Relaxed structures from a DFT study of an adlayer of CO on Si-terminated IrSi(011) (axes b < a < c)

They can include metastable forms and reference structures, such as a clean host or a free molecule. Learned potentials proposed many of the starting structures, and made any amorphous part.

A slab (C24Ir48O24Si48), relaxed in rev-vdW-DF2 with the first 48 atoms held:
144
Lattice="13.176 0 0 -5.5698 11.9409 0 0 0 25" pbc="T T F"
Si 6.923 2.416 6
Si -0.296 2.818 6
Si 2.237 5.401 6
Si 8.194 5.803 6
Si -2.449 8.386 6
Si 3.507 8.788 6
Si 6.04 11.371 6
Si -1.179 11.774 6
Ir 0.398 0.6 6.788
Ir 4.62 2.107 6.788
Ir 8.888 3.585 6.788
Ir -0.066 5.092 6.788
Ir 4.201 6.571 6.788
Ir 8.423 8.078 6.788
Ir -0.485 9.556 6.788
Ir 3.737 11.063 6.788
Ir 6.696 0.194 7.05
Ir 10.963 1.672 7.05
Ir 2.009 3.179 7.05
Ir 6.277 4.657 7.05
Ir -2.677 6.164 7.05
Ir 1.59 7.643 7.05
Ir 5.812 9.15 7.05
Ir -3.096 10.628 7.05
Si 2.703 0.961 7.837
Si 8.66 1.364 7.837
Si 11.193 3.947 7.837
Si 3.973 4.349 7.837
Si 6.506 6.932 7.837
Si -0.713 7.334 7.837
Si 1.82 9.917 7.837
Si 7.777 10.319 7.837
Si 12.434 0.724 8.916
Si 5.215 1.126 8.916
Si 7.747 3.709 8.916
Si 0.528 4.111 8.916
Si 3.061 6.694 8.916
Si 9.018 7.096 8.916
Si -1.625 9.68 8.916
Si 4.331 10.082 8.916
Ir 10.131 0.415 9.704
Ir 1.222 1.894 9.704
Ir 5.444 3.401 9.704
Ir 9.712 4.879 9.704
Ir 0.758 6.386 9.704
Ir 5.025 7.864 9.704
Ir -3.929 9.371 9.704
Ir 0.339 10.849 9.704
Ir 7.533 1.52 9.964
Ir 2.847 4.505 9.964
Ir -1.84 7.49 9.964
Ir 6.65 10.476 9.964
Ir -1.376 2.952 10.071
Ir 7.113 5.937 10.071
Ir 2.427 8.922 10.072
Ir -2.26 11.907 10.071
Si 3.497 2.286 10.671
Si -1.189 5.271 10.671
Si 7.3 8.256 10.671
Si 2.614 11.241 10.671
Si 9.508 2.669 10.778
Si 4.821 5.654 10.779
Si 0.135 8.639 10.778
Si -4.552 11.625 10.779
Si 5.973 2.393 11.742
Si 1.288 5.379 11.743
Si -3.4 8.364 11.742
Si 5.091 11.35 11.743
Si 0.139 1.901 11.856
Si 8.628 4.885 11.855
Si 3.942 7.871 11.856
Si -0.745 10.855 11.855
Ir 6.722 0.236 12.538
Ir 2.037 3.223 12.537
Ir -2.651 6.207 12.538
Ir 5.84 9.194 12.537
Ir 10.907 1.597 12.728
Ir 6.22 4.581 12.727
Ir 1.534 7.567 12.728
Ir -3.153 10.551 12.728
Ir 4.011 1.128 12.848
Ir -0.674 4.114 12.849
Ir 7.814 7.098 12.848
Ir 3.129 10.085 12.849
Ir 8.316 2.724 12.932
Ir 3.631 5.71 12.936
Ir -1.057 8.694 12.932
Ir 7.434 11.681 12.936
Si 8.976 0.422 13.616
Si 4.287 3.405 13.619
Si -0.397 6.392 13.616
Si 8.09 9.376 13.619
C 7.049 1.68 14.132
C 2.365 4.67 14.136
C -2.325 7.651 14.132
C 6.169 10.64 14.136
Si 2.167 1.731 14.352
Si 10.658 4.718 14.357
Si 5.97 7.702 14.351
Si 1.285 10.688 14.358
C 4.354 0.449 14.593
C 11.027 1.46 14.594
C -0.332 3.438 14.596
C 6.338 4.441 14.593
C 8.157 6.419 14.593
C 1.655 7.431 14.594
C 3.471 9.408 14.597
C -3.035 10.412 14.594
C 0.665 0.49 14.704
C 9.153 3.472 14.701
C 4.468 6.46 14.704
C -0.221 9.442 14.701
O 6.541 1.792 15.195
O 1.856 4.779 15.199
O -2.833 7.762 15.195
O 5.66 10.75 15.199
C 3.558 2.818 15.455
C -1.12 5.812 15.451
C 7.36 8.788 15.455
C 2.683 11.782 15.452
O 4.642 0.101 15.658
O 11.045 1.414 15.747
O -0.045 3.092 15.663
O 6.356 4.392 15.746
O 8.445 6.071 15.658
O 1.673 7.384 15.746
O 3.759 9.063 15.663
O -3.017 10.363 15.746
O 0.336 0.178 15.808
O 8.821 3.155 15.802
O 4.139 6.148 15.807
O -0.552 9.126 15.802
O 3.915 2.96 16.565
O -0.759 5.955 16.56
O 7.718 8.93 16.566
O 3.044 11.925 16.561
C 2.249 0.831 17.824
C 10.637 3.958 17.797
C 6.05 6.801 17.826
C 1.266 9.925 17.797
O 1.956 0.586 18.891
O 10.272 3.821 18.861
O 5.754 6.558 18.892
O 0.904 9.784 18.862

A slab (C24Ir48O24Si48), relaxed in rev-vdW-DF2 with the first 48 atoms held:
144
Lattice="13.176 0 0 -5.5698 11.9409 0 0 0 25" pbc="T T F"
Si 6.923 2.416 6
Si -0.296 2.818 6
Si 2.237 5.401 6
Si 8.194 5.803 6
Si -2.449 8.386 6
Si 3.507 8.788 6
Si 6.04 11.371 6
Si -1.179 11.774 6
Ir 0.398 0.6 6.788
Ir 4.62 2.107 6.788
Ir 8.888 3.585 6.788
Ir -0.066 5.092 6.788
Ir 4.201 6.571 6.788
Ir 8.423 8.078 6.788
Ir -0.485 9.556 6.788
Ir 3.737 11.063 6.788
Ir 6.696 0.194 7.05
Ir 10.963 1.672 7.05
Ir 2.009 3.179 7.05
Ir 6.277 4.657 7.05
Ir -2.677 6.164 7.05
Ir 1.59 7.643 7.05
Ir 5.812 9.15 7.05
Ir -3.096 10.628 7.05
Si 2.703 0.961 7.837
Si 8.66 1.364 7.837
Si 11.193 3.947 7.837
Si 3.973 4.349 7.837
Si 6.506 6.932 7.837
Si -0.713 7.334 7.837
Si 1.82 9.917 7.837
Si 7.777 10.319 7.837
Si 12.434 0.724 8.916
Si 5.215 1.126 8.916
Si 7.747 3.709 8.916
Si 0.528 4.111 8.916
Si 3.061 6.694 8.916
Si 9.018 7.096 8.916
Si -1.625 9.68 8.916
Si 4.331 10.082 8.916
Ir 10.131 0.415 9.704
Ir 1.222 1.894 9.704
Ir 5.444 3.401 9.704
Ir 9.712 4.879 9.704
Ir 0.758 6.386 9.704
Ir 5.025 7.864 9.704
Ir -3.929 9.371 9.704
Ir 0.339 10.849 9.704
Ir 7.527 1.504 9.982
Ir -1.377 2.98 9.982
Ir 2.841 4.489 9.982
Ir 7.113 5.965 9.982
Ir -1.846 7.475 9.982
Ir 2.426 8.95 9.982
Ir 6.644 10.46 9.982
Ir -2.26 11.935 9.982
Si 3.48 2.28 10.757
Si 9.527 2.625 10.757
Si -1.207 5.266 10.757
Si 4.84 5.61 10.757
Si 7.283 8.251 10.757
Si 0.154 8.595 10.757
Si 2.596 11.236 10.757
Si -4.532 11.581 10.757
Si 0.117 1.8 11.765
Si 5.827 2.359 11.765
Si 8.606 4.785 11.765
Si 1.14 5.344 11.765
Si 3.92 7.77 11.765
Si -3.546 8.329 11.765
Si -0.767 10.755 11.765
Si 4.943 11.315 11.765
Ir 6.549 0.237 12.5
Ir 11.064 1.558 12.5
Ir 1.863 3.222 12.5
Ir 6.377 4.543 12.5
Ir -2.824 6.207 12.5
Ir 1.691 7.528 12.5
Ir 5.666 9.192 12.5
Ir -2.996 10.513 12.5
Ir 3.837 1.176 13.003
Ir 8.375 2.482 13.003
Ir -0.85 4.161 13.003
Ir 3.688 5.467 13.003
Ir 7.64 7.146 13.003
Ir -0.998 8.452 13.003
Ir 2.954 10.131 13.003
Ir 7.492 11.437 13.003
Si 9.682 0.777 14.115
C 7.105 1.381 14.113
Si 1.74 1.639 14.115
C 11.866 2.545 14.113
Si 4.995 3.762 14.115
C 2.419 4.367 14.113
Si 10.229 4.625 14.115
C 7.18 5.53 14.113
Si 0.308 6.748 14.115
C -2.268 7.352 14.113
Si 5.543 7.61 14.115
C 2.493 8.515 14.113
Si -4.378 9.733 14.115
C 6.222 10.337 14.113
Si 0.856 10.595 14.115
C -2.193 11.501 14.113
C 0.503 0.338 14.694
C 4.339 2.091 14.693
C 8.993 3.323 14.694
C -0.348 5.077 14.694
C 4.306 6.309 14.694
C 8.142 8.062 14.694
C -0.381 9.294 14.693
C 3.455 11.047 14.694
O 6.819 1.378 15.287
O 11.985 2.284 15.287
O 2.131 4.363 15.287
O 7.298 5.269 15.287
O -2.555 7.348 15.287
O 2.612 8.254 15.287
O 5.935 10.334 15.287
O -2.075 11.24 15.287
O 0.333 0.053 15.866
O 4.154 1.816 15.866
O 8.822 3.039 15.866
O -0.534 4.802 15.866
O 4.135 6.024 15.866
O 7.956 7.787 15.866
O -0.551 9.01 15.866
O 3.27 10.772 15.866
C 10.275 1.107 16.038
C 1.789 2.315 16.038
C 5.588 4.092 16.038
C 10.277 5.302 16.038
C 0.9 7.078 16.039
C 5.591 8.287 16.038
C -3.784 10.062 16.038
C 0.905 11.272 16.038
O 10.453 0.891 17.139
O 1.518 2.386 17.139
O 5.766 3.876 17.139
O 10.006 5.372 17.138
O 1.079 6.862 17.139
O 5.32 8.357 17.138
O -3.606 9.847 17.138
O 0.634 11.342 17.139
